Relaxed crystal structures

YCuOSe (P4/nmm), relaxed in PBE0:
{"group": "P4/nmm", "origin": 2, "cell": {"a": 3.875, "c": 8.773}, "sites": [["Y", "2c", 0.25, 0.25, 0.3743], ["Cu", "2a", 0.75, 0.25, 0], ["O", "2b", 0.75, 0.25, 0.5], ["Se", "2c", 0.25, 0.25, 0.8168]]}
